Relaxed point defects in GaAl3O6 (R-3)

Each is one defect in a periodic cell, named by the atoms that it adds and removes. Nearby atoms may have rearranged, and its site needn't be the most stable one. Unless it was free, the lattice is the bulk crystal's, which may come from another functional.

One interstitial H atom (Al24Ga8HO48, charge +1), loosely relaxed in r2SCAN:
81
Lattice="-9.632 0 0 -4.816 -8.3415 0 -4.816 -2.7805 8.7443" pbc="T T T"
Al -12.037 -6.954 0.21
Al -7.22 -6.945 0.22
Al -9.632 -2.792 0.223
Al -4.809 -2.765 0.207
O -4.111 -4.269 1.031
O -11.367 -8.455 1.07
O -6.519 -8.421 1.111
O -13.692 -6.784 1.066
O -8.861 -6.785 1.066
O -11.081 -5.614 1.062
O -6.255 -5.594 1.053
O -8.957 -4.288 1.068
O -11.262 -2.598 1.078
O -6.448 -2.619 1.063
O -8.651 -1.469 1.058
O -3.842 -1.431 1.07
Ga -14.395 -8.38 1.839
Ga -9.633 -8.339 1.875
Ga -12.016 -4.157 1.875
Ga -7.235 -4.164 1.877
Al -4.793 -5.456 2.323
Al -9.632 -5.569 2.44
Al -7.21 -1.402 2.444
Al -2.408 -1.381 2.458
O -12.985 -8.353 3.288
O -8.129 -8.337 3.297
O -10.38 -7.048 3.287
O -12.817 -5.467 3.271
O -7.983 -5.466 3.295
O -10.549 -4.19 3.285
O -5.72 -4.163 3.273
O -7.971 -2.875 3.29
O -3.15 -2.871 3.289
O -10.373 -1.276 3.304
O -5.57 -1.291 3.295
O -5.56 -6.891 3.353
Al -12.042 -6.951 4.113
H -14.637 -6.554 4.135
Al -9.634 -2.828 4.137
Al -4.816 -2.78 4.137
Al -7.308 -6.943 4.186
Al -14.437 -8.489 4.642
Al -9.656 -8.354 4.58
Al -12.055 -4.171 4.578
Al -7.226 -4.166 4.582
O -13.675 -9.885 5.449
O -8.884 -9.829 5.424
O -16.109 -8.255 5.413
O -11.333 -8.247 5.418
O -8.742 -6.958 5.436
O -13.63 -6.941 5.354
O -11.317 -5.671 5.417
O -6.483 -5.654 5.438
O -13.713 -4.089 5.426
O -8.895 -4.097 5.426
O -11.13 -2.78 5.418
O -6.313 -2.781 5.427
Al -16.86 -9.742 6.268
Al -12.026 -9.747 6.286
Al -9.647 -5.566 6.266
Al -14.464 -5.542 6.316
Ga -12.029 -6.954 6.838
Ga -4.811 -2.781 6.831
Ga -7.227 -6.951 6.862
Ga -9.627 -2.795 6.854
O -15.407 -9.684 7.642
O -10.595 -9.68 7.641
O -12.813 -8.499 7.634
O -7.988 -8.514 7.639
O -10.305 -6.836 7.636
O -13.005 -5.524 7.635
O -8.183 -5.502 7.65
O -10.4 -4.341 7.646
O -15.13 -6.839 7.655
O -5.576 -4.328 7.664
O -12.72 -2.675 7.652
O -7.892 -2.67 7.669
Al -14.448 -8.348 8.5
Al -9.631 -8.34 8.454
Al -12.036 -4.18 8.494
Al -7.218 -4.17 8.51

One interstitial H atom (Al24Ga8HO48, charge -1), loosely relaxed in r2SCAN:
81
Lattice="-9.632 0 0 -4.816 -8.3415 0 -4.816 -2.7805 8.7443" pbc="T T T"
H -14.432 -8.341 0.007
Al -11.999 -6.94 0.228
Al -7.227 -6.936 0.228
Al -9.618 -2.804 0.228
Al -4.8 -2.779 0.233
O -11.344 -8.456 1.092
O -6.676 -8.447 1.145
O -8.864 -6.786 1.091
O -13.584 -6.663 1.143
O -11.052 -5.597 1.092
O -6.244 -5.61 1.093
O -8.93 -4.296 1.091
O -4.121 -4.248 1.092
O -11.26 -2.616 1.092
O -6.411 -2.634 1.093
O -8.587 -1.569 1.143
O -3.869 -1.457 1.093
Ga -14.433 -8.34 1.674
Ga -9.617 -8.348 1.912
Ga -12.031 -4.165 1.912
Ga -7.201 -4.168 1.911
Al -9.614 -5.56 2.465
Al -4.786 -5.562 2.481
Al -7.212 -1.398 2.481
Al -2.395 -1.38 2.482
O -8.14 -8.352 3.335
O -12.934 -8.336 3.278
O -10.362 -7.037 3.309
O -5.55 -7.049 3.279
O -7.961 -5.471 3.309
O -12.769 -5.441 3.337
O -10.517 -4.175 3.308
O -5.698 -4.18 3.335
O -7.933 -2.889 3.336
O -3.136 -2.86 3.335
O -10.357 -1.296 3.28
O -5.561 -1.301 3.337
Al -12.029 -6.953 4.146
Al -7.202 -6.957 4.146
Al -9.611 -2.774 4.146
Al -4.798 -2.781 4.238
Al -14.429 -8.34 4.52
Al -9.617 -8.348 4.615
Al -12.027 -4.164 4.615
Al -7.201 -4.168 4.615
O -13.668 -9.819 5.423
O -16.092 -8.261 5.424
O -11.296 -8.232 5.424
O -13.533 -6.941 5.425
O -6.46 -5.679 5.422
O -11.09 -2.768 5.424
O -8.873 -9.826 5.48
O -8.713 -6.946 5.452
O -11.268 -5.65 5.45
O -13.68 -4.071 5.481
O -8.868 -4.085 5.451
O -6.295 -2.786 5.481
Al -16.835 -9.741 6.278
Al -12.017 -9.723 6.278
Al -14.442 -5.559 6.279
Al -9.616 -5.562 6.296
Ga -12.031 -6.954 6.848
Ga -7.2 -6.956 6.848
Ga -9.612 -2.772 6.848
Ga -4.799 -2.78 7.085
O -10.643 -9.55 7.616
O -5.645 -4.458 7.617
O -12.555 -2.674 7.618
O -15.363 -9.664 7.667
O -12.819 -8.489 7.666
O -7.97 -8.505 7.666
O -15.109 -6.873 7.667
O -10.301 -6.825 7.669
O -12.986 -5.511 7.666
O -8.176 -5.523 7.668
O -10.366 -4.334 7.668
O -7.886 -2.665 7.668
Al -14.43 -8.341 8.526
Al -9.611 -8.317 8.532
Al -12.003 -4.186 8.532
Al -7.231 -4.18 8.533

One interstitial He atom (Al24Ga8HeO48), relaxed in r2SCAN with the lattice free:
81
Lattice="-4.8212 -8.3506 0 -4.8212 8.3506 0 0 -5.5671 -8.7633" pbc="T T T"
Al -4.8 -8.355 -8.537
Al -7.196 -4.173 -8.537
Al -2.377 -4.189 -8.537
Al -4.791 -0.005 -8.544
O -4.111 -9.857 -7.672
O -6.441 -8.188 -7.68
O -3.831 -7.016 -7.694
O -6.521 -5.682 -7.693
O -1.701 -5.694 -7.68
O -8.841 -4.019 -7.672
O -4.021 -4.019 -7.693
O -6.231 -2.836 -7.68
O -1.42 -2.842 -7.672
O -4.104 -1.508 -7.692
O -6.436 0.151 -7.692
O -3.833 1.341 -7.692
Ga -4.791 -5.573 -6.899
Ga -7.199 -1.398 -6.873
Ga -2.381 -1.395 -6.873
Ga -4.793 2.776 -6.873
Al -4.791 -11.14 -6.282
Al -7.204 -6.965 -6.307
Al -2.379 -6.966 -6.307
Al -4.79 -2.787 -6.307
O -5.702 -9.749 -5.454
O -3.119 -8.455 -5.471
O -5.541 -6.87 -5.474
O -8.123 -5.579 -5.471
O -3.292 -5.573 -5.474
O -5.54 -4.274 -5.474
O -0.719 -4.273 -5.454
O -7.953 -2.696 -5.454
O -3.131 -2.683 -5.471
O -5.699 -1.404 -5.458
O -3.125 -0.093 -5.458
O -5.548 1.481 -5.458
Al -4.78 -8.357 -4.615
Al -7.208 -4.19 -4.615
Al -2.385 -4.171 -4.615
Al -4.791 -0.005 -4.612
Al -4.791 -5.573 -4.222
Al -7.198 -1.403 -4.166
Al -2.377 -1.392 -4.166
Al -4.797 2.778 -4.166
O -4.014 -7.086 -3.36
O -6.49 -5.489 -3.36
O -3.869 -4.143 -3.36
O -6.444 -2.891 -3.314
O -1.623 -2.881 -3.319
O -8.865 -1.311 -3.319
O -4.041 -1.299 -3.319
O -6.286 -0.008 -3.319
O -1.466 0.006 -3.314
O -4.045 1.291 -3.319
O -6.464 2.869 -3.314
O -3.885 4.175 -3.319
Al -4.785 -2.778 -2.478
Al -7.196 1.375 -2.478
Al -2.393 1.387 -2.478
Al -4.791 5.562 -2.477
He -4.791 -5.573 -2.213
Ga -4.795 -8.363 -1.907
Ga -7.206 -4.173 -1.907
Ga -2.372 -4.181 -1.907
Ga -4.791 -0.005 -1.904
O -8.165 -2.736 -1.094
O -3.346 -2.746 -1.097
O -5.559 -1.552 -1.091
O -0.74 -1.562 -1.094
O -7.887 0.113 -1.097
O -3.068 0.103 -1.091
O -5.746 1.432 -1.091
O -3.14 2.617 -1.097
O -5.469 4.282 -1.094
O -5.76 -6.948 -1.047
O -3.116 -5.724 -1.047
O -5.498 -4.046 -1.047
Al -4.791 -5.573 -0.187
Al -7.205 -1.393 -0.241
Al -2.383 -1.402 -0.241
Al -4.786 2.779 -0.241

One interstitial H atom (Al24Ga8HO48, net moment 1 μB), relaxed in r2SCAN with the lattice free:
81
Lattice="-4.8232 -8.3539 0 -4.8231 8.3539 0 4.8231 2.7846 -8.7485" pbc="T T T"
H -4.821 2.786 -8.745
Al 0.001 0.001 -8.516
Al -2.399 4.183 -8.517
Al 2.403 4.185 -8.517
Al 0 8.343 -8.517
O -1.445 -2.834 -7.665
O 0.686 -1.495 -7.663
O -1.636 0.156 -7.663
O 0.955 1.342 -7.663
O -1.73 2.671 -7.665
O 0.762 4.339 -7.664
O -1.445 5.527 -7.664
O 0.687 6.845 -7.664
O -1.643 8.519 -7.665
O -3.842 1.304 -7.635
O 3.052 2.678 -7.635
O -4.028 4.375 -7.635
Ga -2.409 -1.393 -6.853
Ga -0.001 2.785 -6.853
Ga -2.409 6.965 -6.852
Ga -4.822 2.786 -6.842
Al 0.006 -2.78 -6.277
Al -2.409 1.387 -6.277
Al 2.407 1.396 -6.277
Al 0.001 5.57 -6.283
O -0.743 -4.268 -5.442
O -3.164 -2.69 -5.443
O -0.91 -1.397 -5.44
O -3.151 -0.097 -5.433
O 1.668 -0.089 -5.44
O -5.576 1.491 -5.442
O -0.754 1.489 -5.44
O -3.324 2.78 -5.442
O 1.493 2.78 -5.433
O -0.746 4.087 -5.443
O -3.161 5.674 -5.433
O -0.909 6.959 -5.443
Al -2.412 -4.177 -4.596
Al -4.82 0 -4.596
Al 0.001 0.001 -4.597
Al -2.41 4.18 -4.596
Al -2.41 -1.393 -4.148
Al -4.822 2.786 -4.146
Al 0 2.787 -4.148
Al -2.408 6.963 -4.148
O -3.911 -4.172 -3.3
O -1.659 -2.887 -3.31
O -4.074 -1.301 -3.3
O -6.314 0.007 -3.31
O -1.497 0.007 -3.302
O -4.067 1.298 -3.304
O 0.755 1.296 -3.302
O -6.488 2.876 -3.304
O -1.669 2.883 -3.31
O -3.911 4.184 -3.304
O -1.656 5.476 -3.3
O -4.078 7.055 -3.302
Al -4.822 -2.784 -2.461
Al -7.228 1.391 -2.466
Al -2.411 1.399 -2.466
Al -4.826 5.566 -2.466
Ga -2.411 -4.178 -1.891
Ga -4.819 0.001 -1.891
Ga 0.002 0.001 -1.903
Ga -2.411 4.18 -1.891
O -3.177 -5.732 -1.079
O -5.507 -4.059 -1.079
O -3.375 -2.74 -1.08
O -5.583 -1.552 -1.08
O -0.791 -1.587 -1.108
O -7.873 0.108 -1.108
O -3.091 0.115 -1.079
O -5.775 1.444 -1.081
O -0.977 1.481 -1.108
O -3.184 2.63 -1.081
O -5.506 4.282 -1.081
O -3.375 5.62 -1.079
Al -4.82 -5.557 -0.226
Al -7.224 -1.398 -0.226
Al -2.421 -1.396 -0.226
Al -4.822 2.786 -0.228

One interstitial Ag atom (AgAl24Ga8O48, net moment 1 μB), relaxed in r2SCAN with the lattice free:
81
Lattice="-4.8599 -8.4176 0 -4.8599 8.4176 0 0 -5.6117 -8.8718" pbc="T T T"
Al -4.863 -8.434 -8.657
Ag -4.863 2.789 -8.675
Al -7.24 -4.178 -8.634
Al -2.501 -4.204 -8.634
Al -4.848 -0.086 -8.634
O -4.164 -9.864 -7.78
O -6.451 -8.324 -7.78
O -3.974 -7.114 -7.78
O -6.63 -5.745 -7.786
O -2.069 -5.742 -7.769
O -4.141 -4.059 -7.778
O -8.788 -3.782 -7.769
O -1.448 -2.892 -7.786
O -6.295 -2.829 -7.778
O -4.153 -1.579 -7.778
O -6.51 0.169 -7.786
O -3.731 1.057 -7.769
Ga -4.88 -5.636 -6.973
Ga -7.291 -1.401 -6.973
Ga -2.418 -1.43 -6.973
Al -4.826 -11.221 -6.398
Al -7.295 -7.073 -6.398
Al -2.468 -7.009 -6.398
Al -4.863 -2.823 -6.381
Ga -4.863 2.789 -6.447
O -5.783 -9.85 -5.549
O -3.177 -8.523 -5.549
O -5.629 -6.93 -5.549
O -3.371 -5.626 -5.496
O -5.619 -4.316 -5.529
O -8.037 -2.713 -5.496
O -3.192 -2.731 -5.529
O -5.778 -1.421 -5.529
O -3.181 -0.128 -5.496
O -8.151 -5.681 -5.388
O -0.743 -4.241 -5.388
O -5.695 1.454 -5.388
Al -4.863 -8.434 -4.794
Al -7.267 -4.209 -4.638
Al -2.46 -4.211 -4.638
Al -4.862 -0.048 -4.638
Al -4.867 -5.616 -4.232
Al -7.28 -1.423 -4.232
Al -2.442 -1.429 -4.232
Al -4.863 2.789 -3.962
O -4.086 -7.131 -3.411
O -3.95 -4.216 -3.361
O -6.526 -2.916 -3.361
O -8.983 -1.341 -3.411
O -4.113 -1.335 -3.361
O -1.52 0.004 -3.411
O -6.534 -5.52 -3.348
O -1.692 -2.921 -3.348
O -6.363 -0.027 -3.348
O -4.104 1.278 -3.301
O -6.551 2.888 -3.301
O -3.934 4.202 -3.301
Al -4.863 -2.823 -2.51
Al -7.293 1.377 -2.494
Al -2.425 1.391 -2.494
Al -4.871 5.6 -2.494
Ga -4.863 -8.434 -2.186
Ga -7.28 -4.231 -1.913
Ga -2.435 -4.211 -1.913
Ga -4.875 -0.025 -1.913
O -5.852 -6.896 -1.199
O -0.841 -1.642 -1.199
O -7.896 0.07 -1.199
O -3.195 -5.787 -1.146
O -5.546 -4.1 -1.112
O -8.265 -2.784 -1.146
O -3.415 -2.775 -1.112
O -5.628 -1.592 -1.112
O -3.129 0.104 -1.146
O -5.817 1.442 -1.087
O -3.22 2.637 -1.087
O -5.553 4.289 -1.087
Al -4.829 -5.574 -0.239
Al -7.262 -1.476 -0.239
Al -2.497 -1.418 -0.239
Al -4.863 2.789 -0.222

One interstitial F atom (Al24FGa8O48, net moment 1 μB), relaxed in r2SCAN with the lattice free:
81
Lattice="-4.8786 -8.3645 -0.027 -4.8576 8.3524 -0.0322 4.8181 2.7949 -8.7372" pbc="T T T"
Al -0.08 -0.013 -8.569
Al -2.482 4.194 -8.592
Al 2.376 4.187 -8.523
Al -0.049 8.374 -8.534
O -3.932 1.36 -7.754
O 0.838 1.38 -7.751
O -1.519 -2.852 -7.7
O 0.617 -1.524 -7.724
O -1.72 0.154 -7.708
O -1.805 2.682 -7.737
O -4.14 4.337 -7.735
O 0.709 4.376 -7.713
O -1.517 5.541 -7.715
O 0.642 6.877 -7.67
O -1.742 8.541 -7.688
O 3.039 2.659 -7.646
Ga -4.931 2.799 -6.977
Ga -2.478 -1.407 -6.891
Ga -0.13 2.869 -6.899
Ga -2.509 6.947 -6.915
Al 2.085 1.373 -6.425
Al -0.033 -2.8 -6.304
Al -2.463 1.393 -6.316
Al -0.03 5.612 -6.303
O 1.473 -0.205 -5.569
O -0.78 -4.325 -5.479
O -3.231 -2.703 -5.488
O -0.965 -1.446 -5.463
O -3.15 -0.134 -5.463
O -5.031 1.485 -5.519
O -0.807 1.487 -5.478
O -3.264 2.832 -5.483
O 1.328 2.88 -5.545
O -0.808 4.142 -5.482
O -3.221 5.651 -5.491
O -0.951 6.998 -5.459
F -6.809 1.388 -5.025
Al -2.48 -4.214 -4.654
Al -4.806 -0.089 -4.575
Al -0.074 -0.027 -4.631
Al -2.428 4.208 -4.628
Al -2.421 -1.429 -4.181
Al -4.787 2.803 -4.163
Al -0.03 2.79 -4.189
Al -2.452 6.97 -4.196
O -3.961 -4.192 -3.357
O -1.675 -2.894 -3.326
O -4.094 -1.334 -3.335
O -6.349 -0.065 -3.3
O -1.514 -0.011 -3.326
O -4.083 1.281 -3.271
O 0.761 1.293 -3.349
O -6.513 2.909 -3.323
O -1.676 2.878 -3.314
O -3.933 4.195 -3.333
O -1.677 5.478 -3.338
O -4.121 7.049 -3.344
Al -7.293 1.379 -2.567
Al -4.882 -2.808 -2.521
Al -2.419 1.384 -2.478
Al -4.869 5.567 -2.498
Ga -2.426 -4.186 -1.927
Ga -4.867 -0.001 -1.893
Ga 0.021 0.006 -1.924
Ga -2.426 4.181 -1.919
O -7.988 0.109 -1.163
O -3.219 -5.74 -1.13
O -5.567 -4.079 -1.141
O -3.408 -2.754 -1.12
O -5.644 -1.578 -1.135
O -0.771 -1.547 -1.093
O -3.117 0.106 -1.101
O -5.837 1.446 -1.123
O -0.968 1.424 -1.095
O -3.193 2.633 -1.1
O -5.551 4.303 -1.111
O -3.401 5.615 -1.119
Al -4.879 -5.584 -0.284
Al -7.309 -1.404 -0.302
Al -2.435 -1.407 -0.298
Al -4.864 2.793 -0.272

One interstitial B atom (Al24BGa8O48, net moment 1 μB), relaxed in r2SCAN with the lattice free:
81
Lattice="-4.8406 -8.3842 0 -4.8406 8.3842 0 0 -5.5894 -8.8302" pbc="T T T"
Al -2.424 -4.204 -8.651
Al -4.87 -8.341 -8.59
Al -7.3 -4.255 -8.59
Al -4.783 -0.017 -8.59
O -1.736 -5.683 -7.777
O -4.048 -4.061 -7.777
O -1.488 -2.87 -7.777
O -4.274 -9.9 -7.712
O -6.504 -8.226 -7.745
O -3.884 -7.029 -7.699
O -6.582 -5.727 -7.745
O -8.929 -4.056 -7.699
O -6.248 -2.959 -7.712
O -4.141 -1.527 -7.699
O -6.431 0.246 -7.712
O -3.867 1.34 -7.745
Ga -4.856 -5.589 -6.95
Ga -7.265 -1.41 -7.045
Ga -2.407 -1.406 -6.95
Ga -4.85 2.766 -6.95
Al -4.807 -11.178 -6.367
Al -2.431 -7.038 -6.367
Al -4.875 -2.781 -6.366
Al -7.265 -6.999 -6.346
O -3.348 -5.627 -5.572
O -0.73 -4.293 -5.572
O -3.194 -2.693 -5.572
O -5.782 -9.818 -5.502
O -3.183 -8.505 -5.516
O -5.606 -6.911 -5.5
O -8.17 -5.606 -5.5
O -5.565 -4.306 -5.502
O -8.002 -2.711 -5.516
O -5.769 -1.397 -5.516
O -3.177 -0.096 -5.5
O -5.606 1.51 -5.502
Al -2.424 -4.204 -4.995
Al -4.848 -8.413 -4.656
Al -7.248 -4.2 -4.656
Al -4.857 0 -4.656
Al -4.841 -5.623 -4.235
Al -7.265 -1.41 -4.235
Al -2.444 -1.402 -4.235
Al -4.828 2.796 -4.235
O -3.824 -4.171 -3.459
O -1.695 -3.008 -3.459
O -6.593 2.951 -3.459
O -4.087 -7.095 -3.366
O -6.494 -5.506 -3.356
O -6.474 -2.907 -3.361
O -8.957 -1.345 -3.361
O -4.096 -1.319 -3.366
O -6.362 0.024 -3.361
O -1.517 -0.029 -3.356
O -4.102 1.306 -3.356
O -3.93 4.185 -3.366
B -2.424 -4.204 -2.842
Al -4.804 -2.792 -2.467
Al -7.297 1.413 -2.467
Al -2.424 1.385 -2.512
Al -4.852 5.535 -2.467
Ga -4.84 -8.427 -1.936
Ga -7.24 -4.185 -1.936
Ga -4.873 -0.001 -1.936
O -5.824 -6.987 -1.123
O -5.492 -4.093 -1.136
O -8.172 -2.737 -1.109
O -0.793 -1.603 -1.136
O -5.661 -1.531 -1.109
O -7.961 0.04 -1.109
O -3.134 0.132 -1.123
O -5.827 1.467 -1.136
O -3.155 2.626 -1.123
O -3.31 -5.975 -1.026
O -3.515 -2.552 -1.026
O -5.288 4.298 -1.026
Ga -2.424 -4.204 -0.915
Al -7.265 -1.41 -0.252
Al -4.905 -5.641 -0.231
Al -2.427 -1.338 -0.231
Al -4.78 2.75 -0.231

One interstitial S atom (Al24Ga8O48S), relaxed in r2SCAN with the lattice free:
81
Lattice="-9.7323 -0.0207 -0.0037 -4.848 8.4398 0.1025 -4.8636 2.6973 -8.781" pbc="T T T"
Al -12.202 4.051 -8.572
Al -7.32 4.038 -8.457
Al -14.628 8.216 -8.537
Al -9.703 8.257 -8.489
O -6.573 2.428 -7.779
O -9.054 4.19 -7.772
O -13.635 9.531 -7.795
O -11.539 2.522 -7.723
O -13.837 4.209 -7.688
O -11.219 5.385 -7.693
O -13.918 6.721 -7.664
O -11.374 8.319 -7.693
O -16.267 8.424 -7.651
O -6.344 5.427 -7.621
O -9.044 6.74 -7.623
O -8.766 9.646 -7.611
Ga -9.799 2.527 -7.134
Ga -4.863 2.69 -6.871
Ga -12.172 6.764 -6.851
Ga -7.3 6.92 -6.796
Al -11.941 9.405 -6.38
Al -14.578 5.538 -6.254
Al -9.706 5.501 -6.192
Al -17.051 9.731 -6.18
O -7.575 3.751 -5.949
S -8.311 2.455 -5.547
O -13.071 2.704 -5.44
O -12.905 5.616 -5.429
O -15.509 6.935 -5.401
O -10.651 6.939 -5.401
O -12.915 8.148 -5.432
O -15.431 9.756 -5.354
O -10.432 9.827 -5.417
O -10.519 4.079 -5.348
O -5.397 4.138 -5.297
O -8.08 5.878 -5.295
O -8.067 8.328 -5.343
Al -12.188 4.143 -4.579
Al -14.605 8.328 -4.538
Al -9.731 8.362 -4.52
Al -7.087 4.45 -4.449
Al -4.826 2.781 -4.123
Al -12.16 6.952 -4.108
Al -7.328 7.099 -4.065
Al -9.862 2.808 -4.014
O -9.035 1.23 -3.271
O -4.14 1.271 -3.29
O -6.551 2.896 -3.317
O -8.797 4.198 -3.269
O -13.837 7.057 -3.255
O -11.267 8.405 -3.266
O -11.475 2.832 -3.24
O -3.92 4.185 -3.228
O -11.416 5.47 -3.239
O -6.513 5.587 -3.197
O -9.009 7.117 -3.21
O -6.391 8.408 -3.178
Al -7.33 1.35 -2.498
Al -2.485 1.351 -2.405
Al -9.74 5.582 -2.434
Al -4.841 5.601 -2.392
Ga -7.314 4.137 -1.821
Ga -12.189 4.151 -1.834
Ga -14.613 8.385 -1.79
Ga -9.763 8.39 -1.812
O -5.889 1.399 -1.107
O -8.113 2.579 -1.073
O -8.28 5.589 -1.086
O -10.74 1.38 -1.037
O -3.22 2.602 -1.034
O -10.441 4.255 -1.041
O -5.559 4.269 -1.05
O -13.148 5.603 -1.009
O -10.541 6.807 -1.034
O -5.628 6.804 -1.017
O -12.867 8.486 -0.997
O -8.012 8.507 -1.002
Al -9.775 2.728 -0.187
Al -4.891 2.744 -0.203
Al -12.191 6.96 -0.155
Al -7.324 6.963 -0.248

One interstitial C atom (Al24CGa8O48), relaxed in r2SCAN with the lattice free:
81
Lattice="-4.877 -8.3755 0.0347 -4.8408 8.3541 0.044 -4.7825 2.7735 -8.8281" pbc="T T T"
Al -9.663 0.015 -8.554
Al -7.272 4.171 -8.589
Al -9.609 8.374 -8.557
Al -12.116 4.085 -8.482
O -6.467 0.14 -7.776
O -11.32 0.141 -7.69
O -8.684 1.346 -7.709
O -11.383 2.638 -7.661
O -6.555 2.675 -7.735
O -8.894 4.336 -7.705
O -11.124 5.513 -7.699
O -6.337 5.518 -7.694
O -8.957 6.853 -7.685
O -8.652 9.699 -7.698
O -8.936 -4.051 -7.584
O -9.055 -1.476 -7.599
Ga -7.245 -1.406 -6.921
Ga -9.646 2.771 -6.873
Ga -4.822 2.767 -6.918
Ga -7.233 6.979 -6.865
Al -7.228 1.371 -6.35
Al -12.085 1.379 -6.291
Al -9.646 5.562 -6.301
Al -9.642 -2.795 -6.234
O -5.52 1.43 -5.59
O -5.72 -1.414 -5.499
O -7.969 -0.099 -5.473
O -10.432 1.471 -5.456
O -8.162 2.761 -5.505
O -10.421 4.073 -5.461
O -5.528 4.115 -5.514
O -7.952 8.263 -5.456
O -8.138 -5.597 -5.448
O -7.975 -2.693 -5.444
O -10.595 -1.413 -5.413
O -7.974 5.657 -5.447
Al -4.786 -0.017 -4.657
Al -7.22 -4.186 -4.604
Al -9.668 -0.014 -4.6
Al -7.197 4.129 -4.65
Al -7.228 -1.416 -4.198
Al -9.689 2.783 -4.173
Al -4.713 2.801 -4.25
Al -7.221 6.986 -4.159
O -6.357 2.826 -3.623
O -6.292 -0.024 -3.366
O -8.939 1.255 -3.377
O -8.787 4.18 -3.354
O -6.498 -5.491 -3.302
O -6.477 -2.885 -3.314
O -8.886 -1.29 -3.302
O -4.055 -1.303 -3.336
O -4.047 1.292 -3.345
O -3.843 4.209 -3.341
O -6.399 5.522 -3.317
O -6.306 8.373 -3.283
Al -7.175 1.438 -2.828
Al -4.827 -2.787 -2.49
Al -2.397 1.396 -2.484
Al -4.686 5.623 -2.472
Ga -7.257 -4.192 -1.873
Ga -4.861 0.031 -1.883
Ga -7.072 4.568 -1.865
Ga -9.667 0.04 -1.834
C -7.709 2.837 -1.681
O -8.198 -2.72 -1.061
O -3.421 -2.629 -1.072
O -5.632 -1.526 -1.06
O -3.125 0.142 -1.081
O -3.192 2.649 -1.075
O -5.383 4.367 -1.056
O -5.595 6.842 -1.051
O -5.86 -6.909 -1.035
O -5.545 -4.058 -1.03
O -7.991 0.103 -0.975
O -5.819 1.473 -1.04
O -8.297 2.628 -0.574
Al -7.279 -1.393 -0.188
Al -2.422 -1.337 -0.209
Al -4.857 2.803 -0.198
Al -5.082 -5.549 -0.024

One interstitial N atom (Al24Ga8NO48, net moment 1 μB), relaxed in r2SCAN with the lattice free:
81
Lattice="4.799 8.3899 -0.0273 9.6633 -0.0377 0.0431 -0.0172 -5.5549 -8.7478" pbc="T T T"
Al 2.412 -4.202 -8.462
Al 7.255 -4.222 -8.512
Al 4.81 -0.011 -8.534
Al 9.647 -0.046 -8.533
O 0.751 -4.033 -7.658
O 5.6 -4.04 -7.668
O 8.205 -2.865 -7.665
O 3.384 -2.834 -7.669
O 5.507 -1.516 -7.685
O 10.331 -1.545 -7.667
O 8.005 0.145 -7.67
O 3.163 0.167 -7.691
O 5.768 1.332 -7.665
O 10.604 1.308 -7.666
O 12.729 2.648 -7.656
O 7.915 2.669 -7.657
Ga 2.395 -1.387 -6.881
Ga 7.237 -1.411 -6.86
Ga 4.794 2.792 -6.879
Ga 9.658 2.774 -6.929
Al 4.815 -2.768 -6.307
Al 9.635 -2.835 -6.279
Al 7.217 1.398 -6.278
Al 12.044 1.37 -6.257
O 1.626 -2.684 -5.465
O 6.489 -2.688 -5.467
O 11.321 -0.146 -5.452
O 6.265 2.793 -5.479
O 11.097 2.801 -5.459
O 8.793 4.17 -5.526
O 3.909 -1.396 -5.449
O 8.736 -1.425 -5.443
O 6.492 -0.095 -5.444
O 4.031 1.492 -5.441
O 8.879 1.521 -5.433
O 13.688 4.069 -5.443
Al 4.827 -0.006 -4.596
Al 9.636 -0.034 -4.623
Al 7.107 4.23 -4.627
Al 12.03 4.204 -4.611
Al 9.479 3.035 -4.323
Al 2.411 -1.407 -4.151
Al 4.777 2.775 -4.165
Al 7.253 -1.42 -4.137
O 7.841 2.95 -3.373
O 10.542 4.34 -3.414
O 0.75 -1.392 -3.303
O 5.6 -1.308 -3.29
O 3.378 -0.049 -3.288
O 8.173 -0.016 -3.3
N 10.59 0.969 -3.258
O 5.58 1.288 -3.309
O 3.118 2.866 -3.302
O 5.666 4.188 -3.342
O 7.957 5.497 -3.326
O 12.805 5.463 -3.313
O 10.059 2.137 -2.961
Al 7.266 1.391 -2.489
Al 4.787 5.549 -2.5
Al 9.633 5.601 -2.486
Al 2.554 1.326 -2.366
Ga 4.896 -0.061 -1.883
Ga 12.05 4.122 -1.895
Ga 7.233 4.17 -1.914
Ga 9.717 -0.149 -1.8
O 6.591 0.05 -1.052
O 3.921 1.38 -1.063
O 8.717 1.352 -1.054
O 6.5 2.588 -1.093
O 8.984 4.242 -1.108
O 4.136 4.269 -1.107
O 6.278 5.595 -1.084
O 11.111 5.579 -1.084
O 13.711 6.737 -1.059
O 8.899 6.776 -1.088
O 1.776 0.047 -0.987
O 11.391 2.56 -0.98
Al 9.686 2.724 -0.242
Al 4.85 2.766 -0.247
Al 7.253 6.928 -0.22
Al 12.068 6.92 -0.216
